Relaxed structures: monolayer BiOI on Rh(111)

The learned potential PET-MAD placed the sheet on the contact. DFT then relaxed the sheet and the contact's outer planes.

The sheet on a slab of the contact (Bi12I12O12Rh60), relaxed in r2SCAN+rVV10:
96
Lattice="-7.9689 0 0 -3.9845 -11.9534 0 0 0 29.2968" pbc="T T F"
Rh -10.625 -9.563 7.043
Rh -7.969 -9.563 7.043
Rh -5.313 -9.563 7.043
Rh -9.297 -7.172 7.043
Rh -6.641 -7.172 7.043
Rh -3.984 -7.172 7.043
Rh -7.969 -4.781 7.043
Rh -5.313 -4.781 7.043
Rh -2.656 -4.781 7.043
Rh -6.641 -2.391 7.043
Rh -3.985 -2.391 7.043
Rh -1.328 -2.391 7.043
Rh -5.313 0 7.043
Rh -2.656 0 7.043
Rh 0 0 7.043
Rh -9.297 -10.36 9.183
Rh -6.641 -10.36 9.183
Rh -3.985 -10.36 9.183
Rh -7.969 -7.969 9.183
Rh -5.313 -7.969 9.183
Rh -2.656 -7.969 9.183
Rh -9.297 -5.578 9.183
Rh -6.641 -5.578 9.183
Rh -3.985 -5.578 9.183
Rh -7.969 -3.188 9.183
Rh -5.313 -3.188 9.183
Rh -2.656 -3.188 9.183
Rh -6.641 -0.797 9.183
Rh -3.984 -0.797 9.183
Rh -1.328 -0.797 9.183
Rh -10.625 -11.156 11.317
Rh -7.969 -11.156 11.317
Rh -5.313 -11.156 11.317
Rh -9.297 -8.766 11.317
Rh -6.641 -8.766 11.317
Rh -3.984 -8.766 11.317
Rh -7.969 -6.375 11.317
Rh -5.313 -6.375 11.317
Rh -2.656 -6.375 11.317
Rh -6.641 -3.985 11.317
Rh -3.985 -3.985 11.317
Rh -1.328 -3.985 11.317
Rh -7.969 -1.594 11.317
Rh -5.313 -1.594 11.317
Rh -2.656 -1.594 11.317
Rh -5.31 -9.602 13.445
Rh -9.295 -7.175 13.442
Rh -1.326 -2.416 13.441
Rh -10.627 -9.603 13.48
Rh -7.961 -9.604 13.481
Rh -6.634 -7.197 13.485
Rh -3.985 -7.197 13.485
Rh -7.957 -4.81 13.493
Rh -5.31 -4.804 13.458
Rh -2.661 -4.809 13.492
Rh -6.634 -2.42 13.46
Rh -3.985 -2.421 13.461
Rh -7.962 -0.032 13.493
Rh -5.31 -0.017 13.458
Rh -2.655 -0.031 13.492
I -7.308 -8.444 15.912
I -3.325 -8.447 15.914
I -7.326 -4.47 16.05
I -3.31 -4.471 16.047
I -7.323 -0.474 16.04
I -3.315 -0.475 16.036
Bi -5.318 -10.451 17.893
Bi -9.302 -10.429 17.91
Bi -9.302 -6.453 17.897
Bi -5.317 -6.47 17.919
Bi -5.317 -2.472 17.935
Bi -1.333 -2.475 17.905
O -11.287 -10.435 19.118
O -7.316 -10.435 19.118
O -9.302 -8.453 19.125
O -5.317 -8.449 19.119
O -7.304 -6.467 19.12
O -3.33 -6.467 19.12
O -9.302 -4.478 19.129
O -5.317 -4.474 19.111
O -7.298 -2.473 19.124
O -3.336 -2.473 19.125
O -5.317 -0.471 19.112
O -1.333 -0.47 19.125
Bi -7.31 -8.452 20.355
Bi -3.324 -8.453 20.355
Bi -7.313 -4.474 20.358
Bi -3.322 -4.473 20.359
Bi -7.311 -0.472 20.356
Bi -3.323 -0.472 20.357
I -9.301 -10.445 22.21
I -5.317 -10.445 22.205
I -9.301 -6.456 22.207
I -5.317 -6.456 22.206
I -5.317 -2.474 22.199
I -1.332 -2.474 22.193

The sheet on a slab of the contact (Bi12I12O12Rh75), relaxed in r2SCAN+rVV10:
111
Lattice="-7.9689 0 0 -3.9845 -11.9534 0 0 0 31.4891" pbc="T T F"
Rh -10.625 -11.156 7.043
Rh -7.969 -11.156 7.043
Rh -5.313 -11.156 7.043
Rh -9.297 -8.766 7.043
Rh -6.641 -8.766 7.043
Rh -3.984 -8.766 7.043
Rh -7.969 -6.375 7.043
Rh -5.313 -6.375 7.043
Rh -2.656 -6.375 7.043
Rh -6.641 -3.985 7.043
Rh -3.985 -3.985 7.043
Rh -1.328 -3.985 7.043
Rh -7.969 -1.594 7.043
Rh -5.313 -1.594 7.043
Rh -2.656 -1.594 7.043
Rh -10.625 -9.563 9.173
Rh -7.969 -9.563 9.173
Rh -5.313 -9.563 9.173
Rh -9.297 -7.172 9.173
Rh -6.641 -7.172 9.173
Rh -3.984 -7.172 9.173
Rh -7.969 -4.781 9.173
Rh -5.313 -4.781 9.173
Rh -2.656 -4.781 9.173
Rh -6.641 -2.391 9.173
Rh -3.985 -2.391 9.173
Rh -1.328 -2.391 9.173
Rh -5.313 0 9.173
Rh -2.656 0 9.173
Rh 0 0 9.173
Rh -9.297 -10.36 11.341
Rh -6.641 -10.36 11.341
Rh -3.985 -10.36 11.341
Rh -7.969 -7.969 11.341
Rh -5.313 -7.969 11.341
Rh -2.656 -7.969 11.341
Rh -9.297 -5.578 11.341
Rh -6.641 -5.578 11.341
Rh -3.985 -5.578 11.341
Rh -7.969 -3.188 11.341
Rh -5.313 -3.188 11.341
Rh -2.656 -3.188 11.341
Rh -6.641 -0.797 11.341
Rh -3.984 -0.797 11.341
Rh -1.328 -0.797 11.341
Rh -10.625 -11.156 13.515
Rh -7.969 -11.156 13.515
Rh -5.313 -11.156 13.515
Rh -9.297 -8.766 13.515
Rh -6.641 -8.766 13.515
Rh -3.984 -8.766 13.515
Rh -7.969 -6.375 13.515
Rh -5.313 -6.375 13.515
Rh -2.656 -6.375 13.515
Rh -6.641 -3.985 13.515
Rh -3.985 -3.985 13.515
Rh -1.328 -3.985 13.515
Rh -7.969 -1.594 13.515
Rh -5.313 -1.594 13.515
Rh -2.656 -1.594 13.515
Rh -5.314 -9.592 15.629
Rh -9.298 -7.175 15.618
Rh -5.314 -4.792 15.643
Rh -6.641 -2.424 15.645
Rh -3.987 -2.424 15.645
Rh -1.329 -2.417 15.623
Rh -5.313 -0.007 15.635
Rh -10.632 -9.604 15.671
Rh -7.966 -9.603 15.671
Rh -6.636 -7.196 15.663
Rh -3.991 -7.197 15.663
Rh -7.965 -4.805 15.685
Rh -2.664 -4.805 15.685
Rh -7.972 -0.025 15.673
Rh -2.655 -0.024 15.673
I -7.309 -8.522 18.11
I -3.325 -8.523 18.108
I -7.326 -4.556 18.242
I -3.308 -4.556 18.241
I -7.315 -0.569 18.201
I -3.319 -0.568 18.199
Bi -9.301 -10.514 20.085
Bi -5.316 -10.543 20.071
Bi -5.316 -6.558 20.109
Bi -9.301 -6.542 20.078
Bi -5.317 -2.56 20.115
Bi -1.332 -2.567 20.081
O -11.288 -10.525 21.296
O -7.313 -10.525 21.297
O -9.301 -8.544 21.303
O -5.316 -8.541 21.297
O -7.301 -6.555 21.306
O -3.331 -6.555 21.306
O -9.301 -4.562 21.308
O -5.316 -4.561 21.291
O -7.298 -2.56 21.306
O -3.335 -2.56 21.306
O -5.316 -0.557 21.287
O -1.332 -0.556 21.301
Bi -7.309 -8.544 22.536
Bi -3.324 -8.544 22.535
Bi -7.313 -4.56 22.541
Bi -3.319 -4.56 22.541
Bi -7.311 -0.56 22.533
Bi -3.322 -0.56 22.533
I -9.3 -10.533 24.388
I -5.316 -10.534 24.386
I -9.3 -6.545 24.384
I -5.316 -6.545 24.385
I -5.316 -2.561 24.378
I -1.331 -2.562 24.375
